Relaxed structures from a DFT study of C on O's site next to Ta on Hf's site in HfO2 (P21/c); at a 4-fold site of O

They can include metastable forms, forms that only their symmetry keeps from distorting, and reference structures, such as a clean host or a free molecule. Many lattices were held, and may come from another functional. Learned potentials proposed many of the starting structures, and made any amorphous part.

A supercell with the defect (1 C, 31 Hf, 63 O and 1 Ta atoms, charge -2, net moment 1 μB), relaxed in r2SCAN:
96
Lattice="1.7293 0 -10.4475 9.3624 0 5.2101 -5.1136 -10.3633 0.0068" pbc="T T T"
O -1.314 -8.63 -9.651
Hf 0.41 -2.366 -9.357
Hf -2.49 -10.15 -8.931
O -0.772 -6.053 -8.65
O 4.362 -0.848 -8.668
O 1.051 -9.025 -7.951
O 1.025 -3.846 -7.941
O 1.578 -1.334 -7.813
O 1.541 -6.522 -7.722
O -1.723 -9.488 -7.05
O 3.354 -4.351 -7.024
Hf 5.068 -5.393 -6.757
Hf 5.092 -0.225 -6.751
Hf -0.017 -5.398 -6.745
Hf 2.184 -7.999 -6.307
Hf 7.297 -2.809 -6.31
Hf 2.139 -2.734 -6.278
O 3.963 -1.76 -6.065
O -1.197 -6.906 -6.03
O 3.916 -6.926 -6.036
O 0.631 -9.119 -5.333
O 5.732 -9.11 -5.337
O 0.607 -3.979 -5.322
O 5.744 -3.935 -5.341
O 1.119 -6.466 -5.108
O 6.222 -6.444 -5.118
O 6.243 -1.262 -5.109
C 1.187 -1.2 -5.107
O -2.173 -8.674 -4.441
O 2.942 -8.654 -4.412
O 2.982 -3.522 -4.425
O 8.048 -3.468 -4.425
Hf -0.393 -2.311 -4.17
Hf -0.475 -7.575 -4.141
Hf 4.662 -7.562 -4.139
Hf 4.632 -2.358 -4.142
Ta -3.425 -10.157 -3.738
Hf 1.769 -10.157 -3.668
Hf 1.756 -4.964 -3.708
Hf 6.866 -4.962 -3.709
O -1.634 -6.054 -3.415
O 3.475 -6.075 -3.413
O 8.585 -0.89 -3.412
O 3.468 -0.842 -3.429
O 0.173 -9.026 -2.718
O 5.325 -9.026 -2.733
O 0.205 -3.84 -2.717
O 5.301 -3.849 -2.732
O 0.678 -6.52 -2.496
O 5.795 -6.517 -2.509
O 0.687 -1.316 -2.459
O 5.772 -1.334 -2.507
O -2.654 -9.529 -1.795
O 2.485 -9.489 -1.786
O 2.507 -4.314 -1.808
O 7.614 -4.321 -1.82
Hf -0.88 -5.395 -1.528
Hf 4.226 -5.398 -1.529
Hf 4.201 -0.216 -1.546
Hf 9.397 -0.232 -1.49
Hf 1.33 -7.994 -1.083
Hf 6.448 -8 -1.102
Hf 1.316 -2.808 -1.097
Hf 6.441 -2.808 -1.084
O -2.062 -6.912 -0.825
O 3.037 -6.882 -0.8
O 3.043 -1.733 -0.816
O 8.083 -1.682 -0.82
O -0.251 -9.103 -0.116
O 4.836 -8.994 -0.136
O -0.248 -3.922 -0.109
O 4.839 -3.917 -0.115
O 0.237 -6.425 0.118
O 5.378 -6.408 0.099
O 0.246 -1.256 0.093
O 5.34 -1.25 0.109
O 2.061 -8.624 0.821
O 7.177 -3.476 0.775
O 2.059 -3.444 0.813
Hf -1.322 -7.554 1.08
Hf 3.814 -7.551 1.086
Hf 3.79 -2.372 1.08
Hf 0.899 -10.147 1.525
Hf 0.894 -4.949 1.549
Hf 6.018 -4.945 1.511
O 2.618 -6.035 1.791
O 7.7 -0.88 1.819
O 4.367 -9.036 2.513
O 4.438 -3.844 2.497
O 4.927 -6.516 2.713
O 4.925 -1.337 2.72
O 1.613 -9.511 3.43
O 6.755 -4.313 3.413
Hf 8.474 -0.224 3.681
Hf 5.567 -7.999 4.108
O 7.284 -1.725 4.418

A supercell with the defect (1 C, 31 Hf, 63 O and 1 Ta atoms, charge -2, net moment 1 μB), relaxed in HSE06:
96
Lattice="1.7293 0 -10.4475 9.3624 0 5.2101 -5.1136 -10.3633 0.0068" pbc="T T T"
O -1.305 -8.646 -9.665
Hf 0.407 -2.366 -9.36
Hf -2.487 -10.151 -8.929
O 4.352 -0.864 -8.651
O -0.781 -6.068 -8.636
O 1.06 -9.026 -7.958
O 1.036 -3.848 -7.949
O 1.567 -1.333 -7.812
O 1.53 -6.521 -7.714
O -1.716 -9.477 -7.062
O 3.367 -4.34 -7.042
Hf 5.064 -5.394 -6.758
Hf 5.088 -0.226 -6.752
Hf -0.021 -5.397 -6.746
Hf 2.187 -8 -6.304
Hf 7.303 -2.809 -6.31
Hf 2.141 -2.73 -6.272
O 3.959 -1.752 -6.051
O -1.207 -6.891 -6.018
O 3.907 -6.912 -6.019
O 0.637 -9.119 -5.34
O 5.741 -9.109 -5.34
O 0.619 -3.982 -5.329
O 5.757 -3.938 -5.349
O 1.107 -6.47 -5.1
O 6.212 -6.447 -5.11
O 6.232 -1.265 -5.101
C 1.175 -1.207 -5.113
O -2.168 -8.675 -4.456
O 2.951 -8.67 -4.428
O 2.991 -3.537 -4.44
O 8.059 -3.484 -4.443
Hf -0.394 -2.305 -4.172
Hf -0.481 -7.576 -4.141
Hf 4.657 -7.563 -4.137
Hf 4.627 -2.36 -4.142
Ta -3.425 -10.162 -3.734
Hf 1.775 -10.159 -3.666
Hf 1.76 -4.963 -3.709
Hf 6.87 -4.962 -3.71
O -1.64 -6.065 -3.402
O 3.465 -6.09 -3.398
O 3.465 -0.862 -3.412
O 8.574 -0.909 -3.394
O 0.182 -9.029 -2.728
O 5.334 -9.028 -2.736
O 5.312 -3.851 -2.739
O 0.218 -3.841 -2.722
O 0.667 -6.519 -2.489
O 5.784 -6.515 -2.502
O 0.675 -1.313 -2.453
O 5.764 -1.333 -2.5
O -2.645 -9.513 -1.811
O 2.491 -9.474 -1.803
O 2.517 -4.3 -1.823
O 7.625 -4.304 -1.837
Hf -0.884 -5.395 -1.528
Hf 4.221 -5.399 -1.529
Hf 4.196 -0.217 -1.55
Hf 9.395 -0.237 -1.486
Hf 1.335 -7.994 -1.083
Hf 6.451 -8.003 -1.097
Hf 1.321 -2.808 -1.099
Hf 6.446 -2.808 -1.083
O -2.073 -6.896 -0.809
O 3.029 -6.869 -0.785
O 3.036 -1.719 -0.802
O 8.068 -1.664 -0.801
O -0.241 -9.099 -0.124
O 4.84 -8.996 -0.138
O -0.236 -3.919 -0.117
O 4.849 -3.914 -0.123
O 0.225 -6.425 0.125
O 5.364 -6.407 0.106
O 0.237 -1.256 0.096
O 5.331 -1.25 0.116
O 2.066 -8.634 0.808
O 2.069 -3.459 0.796
O 7.186 -3.491 0.758
Hf -1.326 -7.554 1.079
Hf 3.812 -7.553 1.086
Hf 3.787 -2.371 1.079
Hf 0.903 -10.146 1.524
Hf 0.9 -4.948 1.55
Hf 6.023 -4.943 1.509
O 2.611 -6.052 1.805
O 7.694 -0.887 1.833
O 4.377 -9.028 2.515
O 4.45 -3.844 2.489
O 4.92 -6.515 2.719
O 4.917 -1.335 2.727
O 1.622 -9.494 3.414
O 6.766 -4.296 3.396
Hf 8.47 -0.221 3.679
Hf 5.57 -8 4.111
O 7.275 -1.707 4.433

A supercell with the defect (1 C, 31 Hf, 63 O and 1 Ta atoms, charge -2, net moment 1 μB), relaxed in PBEsol:
96
Lattice="1.7293 0 -10.4475 9.3624 0 5.2101 -5.1136 -10.3633 0.0068" pbc="T T T"
O -1.312 -8.631 -9.655
Hf 0.409 -2.362 -9.355
Hf -2.492 -10.145 -8.933
O 4.358 -0.848 -8.665
O -0.776 -6.055 -8.647
O 1.05 -9.027 -7.949
O 1.022 -3.846 -7.938
O 1.579 -1.332 -7.81
O 1.54 -6.522 -7.725
O -1.722 -9.487 -7.052
O 3.353 -4.349 -7.024
Hf 5.069 -5.397 -6.755
Hf -0.016 -5.405 -6.744
Hf 5.093 -0.23 -6.749
Hf 2.182 -8.005 -6.31
Hf 7.294 -2.813 -6.311
Hf 2.135 -2.744 -6.282
O 3.953 -1.758 -6.061
O -1.2 -6.91 -6.025
O 3.912 -6.925 -6.035
O 0.633 -9.119 -5.331
O 5.733 -9.108 -5.341
O 0.606 -3.976 -5.32
O 5.74 -3.933 -5.338
O 1.119 -6.464 -5.11
O 6.221 -6.442 -5.121
O 6.241 -1.262 -5.111
C 1.201 -1.194 -5.096
O -2.173 -8.685 -4.437
O 2.944 -8.654 -4.415
O 2.979 -3.517 -4.423
O 8.048 -3.469 -4.426
Hf -0.389 -2.307 -4.168
Hf -0.468 -7.569 -4.139
Hf 4.662 -7.557 -4.141
Hf 4.631 -2.351 -4.143
Hf 1.765 -10.151 -3.669
Ta -3.425 -10.142 -3.743
Hf 1.753 -4.958 -3.707
Hf 6.861 -4.957 -3.709
O -1.638 -6.057 -3.412
O 3.474 -6.071 -3.413
O 8.584 -0.888 -3.409
O 3.456 -0.828 -3.437
O 0.172 -9.023 -2.713
O 5.324 -9.024 -2.732
O 0.204 -3.837 -2.714
O 5.301 -3.846 -2.729
O 0.677 -6.521 -2.498
O 5.796 -6.519 -2.512
O 0.698 -1.31 -2.469
O 5.77 -1.335 -2.512
O -2.654 -9.533 -1.802
O 2.49 -9.492 -1.787
O 2.508 -4.316 -1.808
O 7.614 -4.323 -1.82
Hf -0.879 -5.4 -1.526
Hf 4.23 -5.402 -1.529
Hf 4.206 -0.219 -1.545
Hf 9.401 -0.238 -1.49
Hf 1.329 -8 -1.082
Hf 6.446 -8.004 -1.106
Hf 1.316 -2.812 -1.096
Hf 6.439 -2.812 -1.083
O -2.063 -6.914 -0.823
O 3.04 -6.886 -0.801
O 3.041 -1.731 -0.816
O 8.087 -1.682 -0.816
O -0.252 -9.104 -0.113
O 4.847 -9.001 -0.126
O -0.248 -3.923 -0.106
O 4.841 -3.918 -0.113
O 0.237 -6.425 0.116
O 5.381 -6.41 0.096
O 0.243 -1.256 0.092
O 5.34 -1.249 0.107
O 2.066 -8.625 0.818
O 7.181 -3.474 0.776
O 2.061 -3.444 0.81
Hf -1.319 -7.551 1.081
Hf 3.815 -7.543 1.086
Hf 3.793 -2.367 1.081
Hf 0.898 -10.142 1.524
Hf 0.89 -4.943 1.548
Hf 6.016 -4.94 1.511
O 2.614 -6.034 1.792
O 7.703 -0.88 1.819
O 4.371 -9.051 2.501
O 4.437 -3.844 2.5
O 4.922 -6.519 2.712
O 4.923 -1.338 2.718
O 1.617 -9.513 3.427
O 6.755 -4.315 3.413
Hf 8.477 -0.231 3.682
Hf 5.567 -8.005 4.105
O 7.282 -1.727 4.419

A supercell with the defect (1 C, 31 Hf, 63 O and 1 Ta atoms, charge -2, net moment 1 μB), relaxed in RPBE:
96
Lattice="1.7293 0 -10.4475 9.3624 0 5.2101 -5.1136 -10.3633 0.0068" pbc="T T T"
O -1.336 -8.594 -9.622
Hf 0.412 -2.366 -9.358
Hf -2.492 -10.147 -8.934
O -0.751 -6.018 -8.684
O 4.385 -0.812 -8.703
O 1.035 -9.021 -7.941
O 1.007 -3.84 -7.931
O 1.598 -1.337 -7.818
O 1.555 -6.526 -7.734
O -1.74 -9.516 -7.025
O 3.326 -4.385 -6.987
Hf 5.07 -5.391 -6.756
Hf 5.096 -0.224 -6.752
Hf -0.014 -5.398 -6.745
Hf 2.182 -8 -6.308
Hf 7.292 -2.809 -6.308
Hf 2.135 -2.735 -6.28
O 3.94 -6.962 -6.073
O -1.174 -6.941 -6.062
O 3.976 -1.787 -6.094
O 0.619 -9.122 -5.323
O 5.718 -9.113 -5.332
O 0.588 -3.977 -5.311
O 5.723 -3.936 -5.328
O 1.135 -6.459 -5.119
O 6.237 -6.437 -5.131
O 6.256 -1.256 -5.118
C 1.205 -1.194 -5.107
O -2.188 -8.655 -4.411
O 2.921 -8.619 -4.379
O 2.96 -3.49 -4.389
O 8.023 -3.432 -4.389
Hf -0.383 -2.309 -4.173
Hf -0.467 -7.574 -4.142
Hf 4.666 -7.562 -4.142
Hf 4.633 -2.354 -4.143
Hf 1.766 -10.154 -3.666
Ta -3.432 -10.15 -3.741
Hf 1.751 -4.964 -3.705
Hf 6.86 -4.961 -3.707
O 3.476 -0.808 -3.46
O -1.613 -6.023 -3.448
O 3.497 -6.042 -3.446
O 8.61 -0.853 -3.447
O 0.159 -9.021 -2.706
O 5.31 -9.022 -2.725
O 0.188 -3.834 -2.708
O 5.285 -3.842 -2.72
O 0.694 -6.526 -2.507
O 5.812 -6.522 -2.52
O 0.709 -1.318 -2.474
O 5.783 -1.337 -2.518
O -2.676 -9.561 -1.767
O 2.468 -9.525 -1.751
O 2.483 -4.351 -1.772
O 7.59 -4.357 -1.785
Hf -0.876 -5.396 -1.529
Hf 4.231 -5.4 -1.53
Hf 4.203 -0.215 -1.546
Hf 9.406 -0.235 -1.49
Hf 1.328 -7.997 -1.081
Hf 6.445 -8.002 -1.103
Hf 1.314 -2.81 -1.094
Hf 6.436 -2.809 -1.081
O -2.038 -6.948 -0.86
O 8.11 -1.717 -0.856
O 3.061 -6.918 -0.833
O 3.065 -1.768 -0.849
O -0.267 -9.108 -0.105
O 4.829 -9.006 -0.123
O -0.263 -3.928 -0.098
O 4.825 -3.926 -0.103
O 0.253 -6.422 0.108
O 5.399 -6.409 0.088
O 0.259 -1.252 0.083
O 5.355 -1.246 0.098
O 2.036 -3.408 0.849
O 7.157 -3.438 0.811
O 2.041 -8.591 0.856
Hf -1.317 -7.553 1.078
Hf 3.816 -7.546 1.087
Hf 3.794 -2.372 1.081
Hf 0.894 -10.146 1.526
Hf 0.888 -4.948 1.55
Hf 6.015 -4.944 1.512
O 2.64 -5.996 1.756
O 7.718 -0.853 1.788
O 4.349 -9.038 2.514
O 4.422 -3.84 2.509
O 4.94 -6.519 2.703
O 4.938 -1.342 2.71
O 6.731 -4.35 3.449
O 1.59 -9.55 3.465
Hf 8.477 -0.229 3.68
Hf 5.564 -7.998 4.105
O 7.306 -1.764 4.384
